Relaxed structures from a DFT study of CHF3 adsorbed on bare monoclinic HfO2(-111)

They can include metastable forms and reference structures, such as a clean host or a free molecule. Learned potentials proposed many of the starting structures, and made any amorphous part.

A slab (CF3HHf36O72), relaxed in r2SCAN+rVV10 with the first 36 atoms held:
113
Lattice="11.8704 0 0 -4.9449 11.0328 0 0 0 26" pbc="T T F"
O 7.925 3.174 5
O 2.319 6.852 5
O -3.286 10.529 5
O 10.59 0.415 5.448
O 4.985 4.093 5.448
O -0.62 7.771 5.448
O 4.385 0.5 5.553
O -1.22 4.177 5.553
O 5.045 7.855 5.553
O 8.164 0.628 5.949
Hf 9.442 2.306 5.904
O 2.559 4.306 5.949
Hf 3.837 5.984 5.904
O -3.046 7.983 5.949
Hf -1.768 9.662 5.904
O 1.771 1.988 6.135
O 8.036 5.665 6.135
O 2.431 9.343 6.135
Hf 3.791 2.556 6.16
Hf -1.815 6.234 6.16
Hf 4.451 9.911 6.16
Hf 6.25 0.095 6.445
Hf 0.579 0.316 6.425
Hf 0.645 3.773 6.445
Hf 6.844 3.994 6.425
Hf 6.91 7.45 6.445
Hf 1.239 7.671 6.425
O 5.826 2.099 6.943
O 0.221 5.776 6.943
O 6.486 9.454 6.943
O -0.571 2.208 7.154
O 5.695 5.886 7.154
O 0.089 9.564 7.154
O 8.513 3.061 7.492
O 2.908 6.738 7.492
O -2.697 10.416 7.492
O 3.737 2.89 8.131
O -1.867 6.576 8.131
O 4.396 10.251 8.131
O 6.637 0.182 8.497
O 1.032 3.859 8.495
O 7.297 7.537 8.498
O 0.226 0.263 8.734
O 6.491 3.939 8.734
O 0.886 7.619 8.734
Hf 5.488 2.021 9.033
Hf -0.121 5.702 9.032
Hf 6.144 9.382 9.041
O 4.213 0.43 9.198
O -1.394 4.11 9.183
O 4.875 7.784 9.198
Hf -0.29 2.241 9.269
Hf 5.981 5.918 9.273
Hf 0.376 9.597 9.274
Hf 8.538 3.541 9.499
Hf 2.934 7.217 9.5
Hf -2.671 10.886 9.498
O 9.645 1.674 9.583
O 4.037 5.347 9.569
O -1.564 9.025 9.579
Hf 8.377 0.075 9.748
Hf 2.77 3.76 9.735
Hf -2.841 7.435 9.746
O 1.762 1.835 10.041
O 8.03 5.518 10.041
O 2.421 9.194 10.046
O 7.222 1.917 10.282
O 1.614 5.595 10.277
O -3.983 9.275 10.281
O 4.517 2.885 10.645
O -1.092 6.557 10.648
O 5.161 10.233 10.643
O -0.248 2.76 11.269
O 5.998 6.376 11.281
O 0.404 10.082 11.281
O 8.827 3.575 11.617
O 3.219 7.24 11.614
O -2.384 10.931 11.626
O 8.037 0.005 11.847
O 2.429 3.681 11.824
O -3.182 7.363 11.836
Hf 1.424 1.783 12.297
Hf 7.609 2.012 12.333
Hf 7.673 5.467 12.35
Hf 2.004 5.681 12.329
Hf 2.07 9.136 12.347
Hf -3.606 9.367 12.345
O 0.197 0.134 12.541
Hf 4.464 3.223 12.615
O 6.485 3.793 12.644
Hf -1.141 6.904 12.616
O 0.878 7.467 12.626
Hf 5.112 10.573 12.636
O 5.694 1.477 12.84
O 6.346 8.822 12.776
Hf -1.19 3.477 12.859
O 0.099 5.149 12.86
Hf 5.073 7.152 12.865
Hf -0.525 10.825 12.872
O 9.472 1.625 13.228
O 3.865 5.274 13.225
O -1.718 8.948 13.208
O 3.259 1.687 13.325
O -2.334 5.36 13.323
O 3.92 9.019 13.325
O 0.326 2.566 13.768
O 6.595 6.292 13.773
O 0.991 9.955 13.775
H 0.247 1.011 15.028
F -3.903 10.165 15.026
F 5.807 10.545 15.025
C 0.093 0.012 15.451
F -4.867 11.007 16.769

A slab (CF3HHf36O72), relaxed in r2SCAN+rVV10 with the first 36 atoms held:
113
Lattice="11.8704 0 0 -4.9449 11.0328 0 0 0 26" pbc="T T F"
O 7.925 3.174 5
O 2.319 6.852 5
O -3.286 10.529 5
O 10.59 0.415 5.448
O 4.985 4.093 5.448
O -0.62 7.771 5.448
O 4.385 0.5 5.553
O -1.22 4.177 5.553
O 5.045 7.855 5.553
O 8.164 0.628 5.949
Hf 9.442 2.306 5.904
O 2.559 4.306 5.949
Hf 3.837 5.984 5.904
O -3.046 7.983 5.949
Hf -1.768 9.662 5.904
O 1.771 1.988 6.135
O 8.036 5.665 6.135
O 2.431 9.343 6.135
Hf 3.791 2.556 6.16
Hf -1.815 6.234 6.16
Hf 4.451 9.911 6.16
Hf 6.25 0.095 6.445
Hf 0.579 0.316 6.425
Hf 0.645 3.773 6.445
Hf 6.844 3.994 6.425
Hf 6.91 7.45 6.445
Hf 1.239 7.671 6.425
O 5.826 2.099 6.943
O 0.221 5.776 6.943
O 6.486 9.454 6.943
O -0.571 2.208 7.154
O 5.695 5.886 7.154
O 0.089 9.564 7.154
O 8.513 3.061 7.492
O 2.908 6.738 7.492
O -2.697 10.416 7.492
O 3.738 2.899 8.131
O -1.869 6.573 8.131
O 4.398 10.245 8.131
O 6.637 0.181 8.495
O 1.031 3.86 8.499
O 7.298 7.537 8.497
O 0.226 0.261 8.735
O 6.491 3.941 8.734
O 0.886 7.618 8.734
Hf 5.484 2.025 9.032
Hf -0.122 5.704 9.041
Hf 6.149 9.376 9.033
O 4.211 0.432 9.184
O -1.39 4.106 9.199
O 4.874 7.785 9.198
Hf -0.285 2.24 9.273
Hf 5.981 5.919 9.274
Hf 0.37 9.596 9.269
Hf 8.539 3.539 9.5
Hf 2.934 7.208 9.498
Hf -2.672 10.896 9.499
O 9.642 1.67 9.569
O 4.041 5.348 9.579
O -1.565 9.029 9.582
Hf 8.375 0.083 9.735
Hf 2.765 3.757 9.746
Hf -2.833 7.43 9.749
O 1.764 1.841 10.041
O 8.027 5.516 10.046
O 2.422 9.191 10.041
O 7.219 1.917 10.277
O 1.622 5.597 10.28
O -3.988 9.272 10.283
O 4.514 2.879 10.648
O -1.103 6.556 10.644
O 5.177 10.24 10.645
O -0.267 2.698 11.281
O 6.009 6.404 11.282
O 0.412 10.113 11.269
O 8.824 3.562 11.615
O 3.221 7.253 11.625
O -2.384 10.93 11.617
O 8.034 0.003 11.824
O 2.423 3.685 11.835
O -3.173 7.36 11.847
Hf 1.408 1.789 12.349
Hf 7.609 2.003 12.329
Hf 7.676 5.458 12.347
Hf 1.999 5.689 12.344
Hf 2.085 9.137 12.297
Hf -3.601 9.366 12.333
O 0.859 7.488 12.546
O 0.22 0.115 12.644
Hf 4.464 3.226 12.616
O 6.483 3.789 12.626
Hf -1.153 6.895 12.637
Hf 5.124 10.578 12.615
O 0.081 5.143 12.776
O 6.354 8.832 12.84
O 5.704 1.471 12.859
Hf -1.192 3.474 12.865
Hf 5.081 7.147 12.872
Hf -0.531 10.832 12.859
O 9.47 1.595 13.225
O 3.886 5.271 13.208
O -1.738 8.98 13.228
O 3.271 1.682 13.322
O -2.345 5.341 13.325
O 3.919 9.041 13.325
O 0.33 2.614 13.773
O 6.596 6.277 13.775
O 0.986 9.92 13.768
F 1.696 6.483 15.038
F -0.464 6.872 15.025
H 0.909 8.365 15.028
C 0.749 7.368 15.454
F 0.726 7.338 16.772
